Relaxed structures from a DFT study of Sb substituting for Si at the Σ3 (112)[1-10] symmetric tilt grain boundary in fluorite CoSi2

They can include metastable forms and reference structures, such as a clean host or a free molecule. Learned potentials proposed many of the starting structures, and made any amorphous part.

A periodic cell (Co66SbSi131), relaxed in r2SCAN with the first 27 atoms held:
198
Lattice="11.276 0 0 0 9.2068 0 0 0 24.1439" pbc="T T T"
Si 0.94 2.665 0.966
Si 4.698 2.665 0.966
Si 8.457 2.665 0.966
Co 0.94 4.941 1.145
Co 4.698 4.941 1.145
Co 8.457 4.941 1.145
Si 0.94 7.253 1.174
Si 4.698 7.253 1.174
Si 8.457 7.253 1.174
Si 0.94 2.049 22.768
Si 4.698 2.049 22.768
Si 8.457 2.049 22.768
Si 0.94 6.707 22.861
Si 4.698 6.707 22.861
Si 8.457 6.707 22.861
Co 0.94 4.336 22.952
Co 4.698 4.336 22.952
Co 8.457 4.336 22.952
Si 2.819 5.311 23.992
Si 6.578 5.311 23.992
Si 10.336 5.311 23.992
Co 2.819 7.699 24.004
Co 6.578 7.699 24.004
Co 10.336 7.699 24.004
Si 2.819 0.884 24.141
Si 6.578 0.884 24.141
Si 10.336 0.884 24.141
Co 2.819 1.852 1.993
Co 6.578 1.853 1.992
Co 10.335 1.853 1.992
Si 2.818 8.724 2.09
Si 6.577 8.724 2.089
Si 10.335 8.724 2.09
Si 2.819 4.179 2.2
Si 6.578 4.18 2.2
Si 10.336 4.18 2.2
Si 0.937 1.132 3.169
Si 4.699 1.132 3.169
Si 8.456 1.133 3.174
Co 0.938 8.056 3.242
Co 4.697 8.056 3.242
Co 8.455 8.057 3.243
Si 0.938 5.722 3.262
Si 4.698 5.723 3.262
Si 8.456 5.723 3.261
Si 2.818 2.633 4.232
Si 6.58 2.634 4.231
Si 10.332 2.634 4.231
Co 2.818 4.945 4.336
Co 6.577 4.948 4.336
Co 10.335 4.948 4.336
Si 2.817 7.256 4.34
Si 6.576 7.258 4.343
Si 10.334 7.258 4.343
Co 0.934 1.888 5.318
Co 4.703 1.888 5.318
Co 8.456 1.889 5.324
Si 0.938 4.196 5.405
Si 4.7 4.196 5.405
Si 8.456 4.195 5.407
Si 0.937 8.785 5.41
Si 4.698 8.786 5.409
Si 8.456 8.788 5.41
Si 2.818 1.109 6.373
Si 6.579 1.117 6.404
Si 10.332 1.117 6.404
Si 2.816 5.725 6.49
Si 6.578 5.727 6.494
Si 10.331 5.727 6.494
Co 2.817 8.016 6.515
Co 6.576 8.024 6.517
Co 10.335 8.024 6.517
Si 0.922 2.68 7.478
Si 4.707 2.679 7.477
Si 8.452 2.678 7.487
Co 0.933 4.986 7.592
Co 4.7 4.985 7.592
Co 8.455 4.979 7.592
Si 0.936 7.272 7.617
Si 4.698 7.272 7.617
Si 8.455 7.268 7.61
Co 2.815 1.883 8.505
Co 6.584 1.899 8.556
Co 10.321 1.899 8.556
Si 2.817 4.194 8.611
Si 2.815 8.78 8.646
Si 6.579 8.79 8.646
Si 10.326 8.79 8.646
Si 6.576 4.189 8.652
Si 10.332 4.189 8.652
Si 0.929 1.13 9.532
Si 4.701 1.13 9.533
Si 8.453 1.124 9.588
Si 8.452 5.65 9.754
Si 0.932 5.654 9.76
Si 4.697 5.654 9.76
Co 0.934 8.081 9.873
Co 4.693 8.08 9.873
Co 8.452 8.061 9.853
Si 2.814 2.547 10.589
Si 6.596 2.515 10.735
Si 10.311 2.515 10.735
Si 2.814 7.16 10.727
Si 6.576 7.16 10.701
Si 10.327 7.16 10.702
Co 2.814 4.845 10.847
Co 6.584 4.874 10.873
Co 10.32 4.874 10.873
Co 0.824 1.438 11.786
Co 4.808 1.438 11.788
Co 8.455 1.457 11.887
Si 8.453 3.85 11.937
Si 0.945 3.886 11.894
Si 4.684 3.886 11.893
Si 0.896 8.287 12.106
Si 4.733 8.286 12.106
Si 8.452 8.292 12.085
Si 6.577 6.513 13.042
Si 10.326 6.513 13.042
Si 2.813 6.566 13.079
Sb 2.815 1.901 13.156
Si 6.588 1.931 13.224
Si 10.319 1.931 13.224
Co 6.565 4.241 13.213
Co 10.341 4.241 13.214
Co 2.816 4.348 13.278
Co 0.916 7.338 14.105
Co 4.711 7.339 14.105
Co 8.452 7.332 14.082
Si 8.453 0.468 14.163
Si 0.865 0.396 14.276
Si 4.765 0.397 14.275
Si 0.917 5.021 14.303
Si 4.714 5.021 14.303
Si 8.453 5.004 14.28
Co 6.592 1.152 15.325
Co 10.314 1.152 15.325
Si 6.577 3.479 15.341
Si 10.33 3.479 15.341
Si 2.815 8.034 15.298
Si 6.601 8.056 15.292
Si 10.304 8.056 15.292
Co 2.815 1.107 15.403
Si 2.815 3.523 15.421
Si 8.454 6.561 16.34
Si 0.924 1.944 16.445
Si 4.707 1.944 16.445
Si 8.453 1.952 16.436
Co 0.921 4.252 16.444
Co 4.71 4.252 16.444
Co 8.453 4.259 16.422
Si 0.929 6.562 16.354
Si 4.702 6.562 16.354
Co 6.581 7.318 17.444
Co 10.327 7.318 17.444
Si 2.817 0.402 17.536
Si 6.581 0.417 17.499
Si 10.33 0.417 17.499
Si 2.815 5.01 17.52
Si 6.583 5.016 17.51
Si 10.324 5.016 17.51
Co 2.816 7.303 17.451
Si 0.933 8.084 18.527
Si 4.699 8.084 18.527
Si 8.454 8.091 18.529
Co 0.931 1.178 18.608
Co 4.702 1.178 18.608
Co 8.454 1.185 18.602
Si 0.936 3.478 18.602
Si 4.699 3.478 18.603
Si 8.456 3.486 18.587
Si 2.819 6.538 19.622
Si 6.579 6.543 19.616
Si 10.335 6.543 19.615
Si 2.816 1.944 19.691
Si 6.578 1.949 19.692
Si 10.331 1.949 19.692
Co 2.818 4.233 19.689
Co 6.578 4.239 19.685
Co 10.333 4.239 19.685
Si 0.939 0.419 20.741
Si 4.701 0.419 20.741
Si 8.458 0.422 20.736
Si 0.937 5.026 20.744
Si 4.698 5.027 20.744
Si 8.456 5.029 20.744
Co 0.94 7.318 20.693
Co 4.7 7.318 20.693
Co 8.458 7.322 20.694
Si 2.821 8.095 21.72
Si 6.579 8.097 21.721
Si 10.338 8.097 21.721
Si 2.819 3.565 21.845
Si 6.579 3.567 21.843
Si 10.336 3.567 21.843
Co 2.82 1.166 21.916
Co 6.579 1.169 21.916
Co 10.336 1.169 21.916

A periodic cell (Co66SbSi131), relaxed in r2SCAN with the first 27 atoms held:
198
Lattice="11.276 0 0 0 9.2068 0 0 0 24.1439" pbc="T T T"
Si 0.94 2.665 0.966
Si 4.698 2.665 0.966
Si 8.457 2.665 0.966
Co 0.94 4.941 1.145
Co 4.698 4.941 1.145
Co 8.457 4.941 1.145
Si 0.94 7.253 1.174
Si 4.698 7.253 1.174
Si 8.457 7.253 1.174
Si 0.94 2.049 22.768
Si 4.698 2.049 22.768
Si 8.457 2.049 22.768
Si 0.94 6.707 22.861
Si 4.698 6.707 22.861
Si 8.457 6.707 22.861
Co 0.94 4.336 22.952
Co 4.698 4.336 22.952
Co 8.457 4.336 22.952
Si 2.819 5.311 23.992
Si 6.578 5.311 23.992
Si 10.336 5.311 23.992
Co 2.819 7.699 24.004
Co 6.578 7.699 24.004
Co 10.336 7.699 24.004
Si 2.819 0.884 24.141
Si 6.578 0.884 24.141
Si 10.336 0.884 24.141
Co 2.82 1.849 1.994
Co 6.578 1.849 1.993
Co 10.336 1.849 1.993
Si 2.818 8.72 2.091
Si 6.577 8.72 2.091
Si 10.335 8.72 2.091
Si 2.819 4.172 2.2
Si 6.578 4.173 2.199
Si 10.336 4.172 2.2
Si 0.939 1.123 3.17
Si 4.698 1.123 3.173
Si 8.455 1.123 3.173
Co 0.938 8.047 3.243
Co 4.697 8.048 3.244
Co 8.456 8.048 3.244
Si 0.939 5.712 3.264
Si 4.697 5.713 3.263
Si 8.457 5.712 3.263
Si 2.82 2.616 4.238
Si 6.577 2.618 4.236
Si 10.335 2.616 4.238
Co 2.819 4.93 4.336
Co 6.577 4.933 4.334
Co 10.336 4.93 4.336
Si 2.818 7.24 4.34
Si 6.576 7.243 4.342
Si 10.335 7.24 4.34
Co 0.94 1.863 5.324
Co 4.701 1.865 5.328
Co 8.454 1.865 5.328
Si 0.94 4.166 5.402
Si 4.7 4.167 5.401
Si 8.456 4.167 5.401
Si 0.939 8.763 5.413
Si 4.697 8.764 5.414
Si 8.457 8.764 5.414
Si 2.82 1.087 6.401
Si 6.577 1.095 6.415
Si 10.335 1.087 6.401
Si 2.821 5.695 6.497
Si 6.576 5.703 6.492
Si 10.33 5.695 6.497
Co 2.817 7.991 6.516
Co 6.577 8.001 6.517
Co 10.336 7.991 6.516
Si 0.936 2.633 7.495
Si 4.7 2.639 7.497
Si 8.447 2.639 7.497
Co 0.938 4.94 7.585
Co 4.706 4.943 7.582
Co 8.447 4.943 7.582
Si 0.938 7.239 7.605
Si 4.698 7.233 7.606
Si 8.455 7.233 7.606
Co 2.823 1.84 8.554
Co 10.326 1.84 8.554
Co 6.574 1.86 8.581
Si 2.828 4.14 8.628
Si 10.325 4.14 8.628
Si 6.576 4.151 8.661
Si 2.817 8.74 8.655
Si 6.574 8.749 8.65
Si 10.331 8.74 8.655
Si 0.937 1.092 9.581
Si 4.712 1.071 9.593
Si 8.437 1.071 9.593
Si 4.722 5.619 9.742
Si 8.426 5.619 9.742
Si 0.936 5.663 9.71
Co 4.698 8.015 9.85
Co 8.448 8.015 9.85
Co 0.935 8.03 9.872
Si 2.909 2.401 10.703
Si 10.241 2.401 10.703
Si 2.823 7.124 10.726
Si 6.574 7.133 10.708
Si 10.324 7.124 10.726
Si 6.575 2.484 10.76
Co 2.893 4.829 10.812
Co 10.254 4.829 10.812
Co 6.574 4.844 10.891
Co 0.938 1.384 11.877
Co 4.721 1.46 11.896
Co 8.431 1.46 11.895
Sb 0.936 3.869 11.943
Si 4.671 3.84 11.968
Si 8.479 3.839 11.969
Si 0.936 8.265 12.104
Si 4.697 8.301 12.084
Si 8.452 8.301 12.084
Si 2.829 6.597 13.106
Si 6.573 6.555 13.058
Si 10.318 6.598 13.106
Si 2.853 1.986 13.223
Si 6.575 1.977 13.239
Si 10.297 1.986 13.224
Co 6.576 4.281 13.224
Co 2.878 4.354 13.335
Co 10.274 4.354 13.336
Co 0.936 7.388 14.128
Co 4.714 7.391 14.108
Co 8.433 7.391 14.108
Si 0.936 0.518 14.155
Si 4.702 0.511 14.163
Si 8.447 0.511 14.163
Si 4.742 5.068 14.324
Si 8.409 5.068 14.324
Si 0.938 5.1 14.398
Co 2.818 1.189 15.309
Co 6.575 1.185 15.323
Co 10.331 1.189 15.309
Si 2.826 8.11 15.292
Si 6.575 8.11 15.3
Si 10.324 8.11 15.292
Si 2.821 3.511 15.397
Si 6.575 3.51 15.356
Si 10.329 3.511 15.397
Si 0.937 1.971 16.426
Si 4.699 1.98 16.428
Si 8.451 1.98 16.428
Si 0.937 6.613 16.383
Si 4.7 6.607 16.355
Si 8.45 6.607 16.355
Co 0.938 4.281 16.479
Co 4.708 4.291 16.454
Co 8.443 4.291 16.454
Co 10.329 7.352 17.45
Si 2.818 0.448 17.487
Si 6.576 0.448 17.494
Si 10.334 0.448 17.487
Si 2.826 5.047 17.523
Si 10.325 5.047 17.524
Si 6.576 5.052 17.522
Co 2.822 7.351 17.45
Co 6.575 7.352 17.454
Si 0.938 8.115 18.534
Si 4.697 8.117 18.534
Si 8.455 8.117 18.534
Co 0.938 1.203 18.595
Co 4.695 1.208 18.595
Co 8.456 1.208 18.595
Si 0.938 3.5 18.617
Si 4.697 3.504 18.604
Si 8.455 3.504 18.604
Si 2.82 6.564 19.618
Si 6.577 6.565 19.62
Si 10.335 6.564 19.618
Si 2.816 1.965 19.688
Si 6.576 1.967 19.688
Si 10.335 1.965 19.688
Co 2.82 4.257 19.693
Co 6.576 4.258 19.69
Co 10.333 4.257 19.693
Si 0.94 0.434 20.732
Si 4.699 0.435 20.731
Si 8.458 0.436 20.731
Si 0.939 5.042 20.749
Co 0.941 7.333 20.695
Co 4.699 7.336 20.697
Co 8.458 7.336 20.697
Si 4.698 5.043 20.75
Si 8.455 5.043 20.75
Si 2.82 8.107 21.724
Si 6.579 8.109 21.725
Si 10.339 8.107 21.724
Si 2.82 3.573 21.845
Si 6.578 3.574 21.843
Si 10.336 3.573 21.845
Co 2.819 1.177 21.912
Co 6.578 1.178 21.911
Co 10.337 1.177 21.912

A slab (Co66SbSi131), relaxed in r2SCAN with the first 27 atoms held:
198
Lattice="11.276 0 0 0 9.2068 0 0 0 36.63" pbc="T T F"
Si 0.942 2.056 15.955
Si 4.701 2.056 15.955
Si 8.459 2.056 15.955
Co 0.942 4.343 16.138
Co 4.701 4.343 16.138
Co 8.459 4.343 16.138
Si 0.942 6.712 16.061
Si 4.701 6.712 16.061
Si 8.459 6.712 16.061
Si 2.821 5.323 17.182
Si 6.58 5.323 17.182
Si 10.339 5.323 17.182
Co 2.821 7.716 17.198
Co 6.58 7.716 17.198
Co 10.339 7.716 17.198
Si 2.821 0.9 17.333
Si 6.58 0.9 17.333
Si 10.339 0.9 17.333
Si 0.942 2.677 18.299
Si 4.701 2.677 18.299
Si 8.459 2.677 18.299
Co 0.942 4.953 18.475
Co 4.701 4.953 18.475
Co 8.459 4.953 18.475
Si 0.942 7.269 18.515
Si 4.701 7.269 18.515
Si 8.459 7.269 18.515
Co 2.831 4.139 6.497
Co 6.59 4.139 6.497
Co 10.348 4.139 6.497
Si 2.828 6.374 6.549
Si 6.587 6.375 6.549
Si 10.345 6.375 6.549
Si 0.951 4.947 7.436
Si 4.709 4.947 7.436
Si 8.468 4.947 7.436
Co 0.949 7.26 7.412
Co 4.707 7.26 7.412
Co 8.466 7.26 7.412
Si 0.946 0.346 7.506
Si 4.704 0.346 7.506
Si 8.463 0.346 7.506
Co 2.826 1.194 8.455
Co 6.585 1.194 8.454
Co 10.343 1.194 8.454
Si 2.828 8.093 8.473
Si 6.587 8.093 8.473
Si 10.345 8.093 8.473
Si 2.823 3.444 8.588
Si 6.582 3.444 8.588
Si 10.34 3.444 8.588
Si 0.947 1.935 9.59
Si 4.705 1.935 9.59
Si 8.464 1.935 9.59
Co 0.946 4.242 9.637
Co 4.704 4.242 9.637
Co 8.463 4.242 9.637
Si 0.945 6.534 9.575
Si 4.704 6.534 9.575
Si 8.462 6.534 9.575
Si 2.824 0.432 10.634
Si 6.583 0.432 10.634
Si 10.341 0.432 10.634
Co 2.825 7.325 10.638
Co 6.584 7.325 10.638
Co 10.342 7.325 10.638
Si 2.826 5.023 10.681
Si 6.584 5.023 10.681
Si 10.343 5.023 10.681
Si 0.946 8.098 11.716
Si 4.705 8.098 11.716
Si 8.463 8.098 11.716
Co 0.945 1.179 11.765
Co 4.704 1.179 11.765
Co 8.462 1.179 11.765
Si 0.942 3.474 11.793
Si 4.7 3.474 11.793
Si 8.459 3.474 11.793
Si 2.821 6.551 12.812
Si 6.58 6.551 12.812
Si 10.338 6.551 12.812
Si 2.824 1.943 12.858
Si 6.583 1.943 12.858
Si 10.341 1.943 12.858
Co 2.822 4.244 12.864
Co 6.581 4.244 12.864
Co 10.339 4.244 12.864
Si 0.942 0.433 13.914
Si 4.7 0.433 13.914
Si 8.459 0.433 13.914
Si 0.943 5.035 13.927
Si 4.702 5.035 13.927
Si 8.46 5.035 13.927
Co 0.942 7.328 13.887
Co 4.701 7.328 13.887
Co 8.459 7.328 13.887
Si 2.822 8.107 14.909
Si 6.581 8.107 14.909
Si 10.34 8.107 14.909
Si 2.821 3.574 15.026
Si 6.58 3.574 15.026
Si 10.338 3.574 15.026
Co 2.822 1.181 15.096
Co 6.58 1.181 15.096
Co 10.339 1.181 15.097
Co 2.821 1.869 19.337
Co 6.58 1.868 19.337
Co 10.339 1.869 19.337
Si 2.821 8.74 19.43
Si 6.58 8.74 19.43
Si 10.338 8.74 19.43
Si 2.821 4.191 19.54
Si 6.58 4.191 19.54
Si 10.338 4.191 19.54
Si 0.942 1.146 20.529
Si 4.7 1.146 20.53
Si 8.459 1.145 20.527
Si 0.943 5.734 20.595
Si 4.701 5.734 20.595
Si 8.459 5.733 20.593
Co 0.941 8.07 20.586
Co 4.7 8.069 20.586
Co 8.459 8.069 20.587
Si 2.822 2.642 21.592
Si 6.58 2.642 21.593
Si 10.341 2.642 21.593
Co 2.821 4.959 21.676
Co 6.579 4.961 21.673
Co 10.338 4.961 21.672
Si 2.821 7.266 21.68
Si 6.579 7.267 21.681
Si 10.338 7.267 21.682
Co 0.945 1.895 22.691
Co 4.698 1.894 22.691
Co 8.46 1.895 22.686
Si 0.939 4.188 22.739
Si 4.7 4.187 22.74
Si 8.458 4.188 22.738
Si 0.942 8.802 22.759
Si 4.702 8.802 22.758
Si 8.46 8.804 22.757
Si 2.821 1.135 23.801
Si 6.578 1.138 23.798
Si 10.338 1.138 23.798
Si 2.824 5.73 23.843
Si 6.581 5.73 23.839
Si 10.342 5.73 23.839
Co 2.821 8.036 23.847
Co 6.582 8.039 23.848
Co 10.337 8.039 23.849
Si 0.945 2.651 24.882
Si 4.702 2.65 24.883
Si 8.461 2.652 24.876
Co 0.946 4.947 24.904
Co 4.702 4.946 24.904
Co 8.462 4.948 24.899
Si 0.939 7.252 24.918
Si 4.704 7.252 24.917
Si 8.459 7.252 24.92
Co 2.823 1.869 25.995
Co 6.582 1.881 25.981
Co 10.341 1.881 25.98
Si 2.823 4.184 26.004
Si 6.586 4.191 25.998
Si 10.336 4.191 25.998
Si 2.822 8.784 26.007
Si 6.581 8.785 26.013
Si 10.339 8.786 26.014
Si 8.462 5.704 27.046
Si 0.941 1.132 27.061
Si 4.703 1.132 27.061
Si 8.46 1.142 27.055
Si 0.939 5.703 27.051
Si 4.711 5.703 27.051
Co 0.942 8.007 27.117
Co 4.699 8.007 27.115
Co 8.458 8.012 27.117
Si 2.826 2.683 28.149
Si 6.577 2.678 28.135
Si 10.35 2.678 28.135
Si 2.82 7.202 28.103
Co 2.825 4.982 28.172
Co 6.59 4.98 28.175
Co 10.335 4.98 28.174
Si 6.58 7.212 28.187
Si 10.335 7.212 28.187
Si 8.463 4.144 29.14
Si 0.939 4.155 29.122
Si 4.711 4.154 29.123
Si 8.469 8.876 29.14
Co 0.963 1.895 29.227
Co 4.69 1.894 29.226
Si 0.833 8.86 29.154
Si 4.823 8.857 29.155
Co 8.464 1.876 29.253
Si 10.357 1.15 30.137
Si 6.573 1.151 30.137
Sb 2.828 0.708 30.643

A slab (Co66SbSi131), relaxed in r2SCAN with the first 27 atoms held:
198
Lattice="11.276 0 0 0 9.2068 0 0 0 36.63" pbc="T T F"
Si 0.942 2.056 15.955
Si 4.701 2.056 15.955
Si 8.459 2.056 15.955
Co 0.942 4.343 16.138
Co 4.701 4.343 16.138
Co 8.459 4.343 16.138
Si 0.942 6.712 16.061
Si 4.701 6.712 16.061
Si 8.459 6.712 16.061
Si 2.821 5.323 17.182
Si 6.58 5.323 17.182
Si 10.339 5.323 17.182
Co 2.821 7.716 17.198
Co 6.58 7.716 17.198
Co 10.339 7.716 17.198
Si 2.821 0.9 17.333
Si 6.58 0.9 17.333
Si 10.339 0.9 17.333
Si 0.942 2.677 18.299
Si 4.701 2.677 18.299
Si 8.459 2.677 18.299
Co 0.942 4.953 18.475
Co 4.701 4.953 18.475
Co 8.459 4.953 18.475
Si 0.942 7.269 18.515
Si 4.701 7.269 18.515
Si 8.459 7.269 18.515
Co 2.831 4.137 6.496
Co 6.59 4.137 6.496
Co 10.348 4.137 6.496
Si 2.828 6.372 6.549
Si 6.587 6.372 6.548
Si 10.346 6.372 6.549
Si 0.951 4.945 7.435
Si 4.71 4.945 7.435
Si 8.468 4.945 7.435
Co 0.949 7.258 7.412
Co 4.707 7.258 7.412
Co 8.466 7.258 7.412
Si 0.946 0.344 7.507
Si 4.704 0.344 7.507
Si 8.463 0.344 7.507
Co 2.826 1.192 8.455
Co 6.585 1.192 8.454
Co 10.343 1.192 8.455
Si 2.828 8.091 8.473
Si 6.587 8.091 8.473
Si 10.345 8.091 8.473
Si 2.823 3.443 8.587
Si 6.582 3.443 8.587
Si 10.34 3.443 8.587
Si 0.947 1.933 9.59
Si 4.705 1.933 9.59
Si 8.464 1.933 9.59
Co 0.946 4.241 9.636
Co 4.704 4.241 9.636
Co 8.463 4.241 9.636
Si 0.945 6.533 9.575
Si 4.704 6.533 9.575
Si 8.462 6.533 9.575
Si 2.824 0.431 10.634
Si 6.583 0.431 10.634
Si 10.341 0.431 10.634
Co 2.825 7.324 10.638
Co 6.584 7.324 10.638
Co 10.342 7.324 10.638
Si 2.826 5.022 10.681
Si 6.584 5.022 10.68
Si 10.343 5.022 10.681
Si 0.946 8.097 11.716
Si 4.705 8.097 11.716
Si 8.463 8.097 11.716
Co 0.945 1.178 11.765
Co 4.704 1.178 11.765
Co 8.462 1.178 11.765
Si 0.942 3.473 11.793
Si 4.7 3.473 11.793
Si 8.459 3.473 11.793
Si 2.821 6.55 12.812
Si 6.579 6.55 12.812
Si 10.338 6.55 12.812
Si 2.824 1.942 12.858
Si 6.582 1.942 12.858
Si 10.341 1.942 12.858
Co 2.822 4.244 12.864
Co 6.581 4.244 12.864
Co 10.339 4.244 12.864
Si 0.942 0.432 13.914
Si 4.7 0.432 13.914
Si 8.459 0.432 13.914
Si 0.943 5.034 13.927
Si 4.702 5.034 13.926
Si 8.46 5.034 13.927
Co 0.942 7.327 13.886
Co 4.701 7.328 13.887
Co 8.459 7.328 13.887
Si 2.822 8.107 14.909
Si 6.581 8.107 14.909
Si 10.34 8.107 14.909
Si 2.821 3.574 15.026
Si 6.58 3.574 15.026
Si 10.338 3.574 15.026
Co 2.822 1.18 15.097
Co 6.58 1.18 15.096
Co 10.339 1.18 15.097
Co 2.822 1.869 19.336
Co 6.58 1.868 19.337
Co 10.338 1.869 19.336
Si 2.821 8.74 19.43
Si 6.58 8.74 19.431
Si 10.339 8.74 19.43
Si 2.821 4.191 19.541
Si 6.58 4.191 19.54
Si 10.338 4.191 19.541
Si 0.942 1.147 20.527
Si 4.7 1.144 20.527
Si 8.46 1.145 20.527
Si 0.942 5.733 20.597
Si 4.7 5.732 20.593
Si 8.46 5.731 20.593
Co 0.942 8.069 20.588
Co 4.699 8.068 20.587
Co 8.46 8.068 20.587
Si 2.822 2.642 21.591
Si 6.581 2.642 21.591
Si 10.34 2.642 21.59
Co 2.82 4.96 21.677
Co 6.579 4.96 21.672
Co 10.339 4.96 21.677
Si 2.819 7.266 21.684
Si 6.58 7.264 21.674
Si 10.34 7.266 21.684
Co 0.942 1.897 22.686
Co 4.7 1.895 22.687
Co 8.461 1.895 22.686
Si 0.941 4.191 22.748
Si 4.7 4.188 22.74
Si 8.456 4.189 22.74
Si 0.943 8.804 22.763
Si 4.696 8.804 22.757
Si 8.466 8.804 22.757
Si 2.817 1.133 23.796
Si 6.579 1.137 23.794
Si 10.34 1.134 23.796
Si 2.822 5.732 23.843
Si 6.582 5.729 23.837
Si 10.344 5.732 23.843
Co 6.58 8.038 23.835
Co 2.816 8.037 23.851
Co 10.345 8.038 23.851
Si 4.702 2.649 24.875
Si 8.463 2.649 24.875
Si 0.944 2.651 24.886
Co 4.703 4.944 24.907
Co 8.462 4.944 24.906
Co 0.945 4.957 24.919
Si 4.701 7.247 24.901
Si 8.459 7.247 24.899
Si 0.942 7.268 24.957
Co 2.819 1.876 25.976
Co 6.582 1.887 25.974
Co 10.345 1.877 25.977
Si 2.823 4.183 25.994
Si 6.582 4.193 26.002
Si 10.34 4.184 25.994
Si 2.805 8.783 26.022
Si 6.581 8.793 25.996
Si 10.358 8.783 26.022
Si 4.703 1.133 27.047
Si 8.459 1.133 27.048
Si 0.943 1.121 27.091
Si 0.946 5.701 27.069
Si 4.709 5.708 27.054
Si 8.46 5.708 27.053
Co 4.711 8.014 27.079
Co 8.448 8.015 27.076
Co 0.942 8.023 27.161
Si 2.818 2.65 28.131
Si 10.351 2.65 28.131
Si 6.585 2.677 28.133
Si 2.843 7.181 28.108
Si 10.314 7.184 28.111
Co 2.832 4.947 28.16
Co 10.337 4.948 28.161
Co 6.585 4.987 28.18
Si 6.58 7.234 28.201
Si 0.946 4.091 29.114
Si 4.707 4.124 29.124
Si 8.462 4.123 29.125
Si 4.71 8.841 29.133
Si 8.467 8.838 29.132
Co 4.718 1.857 29.246
Co 8.453 1.855 29.247
Co 0.947 1.843 29.27
Sb 0.944 8.446 29.812
Si 6.585 1.091 30.124
Si 2.848 1.268 30.206
Si 10.324 1.272 30.209
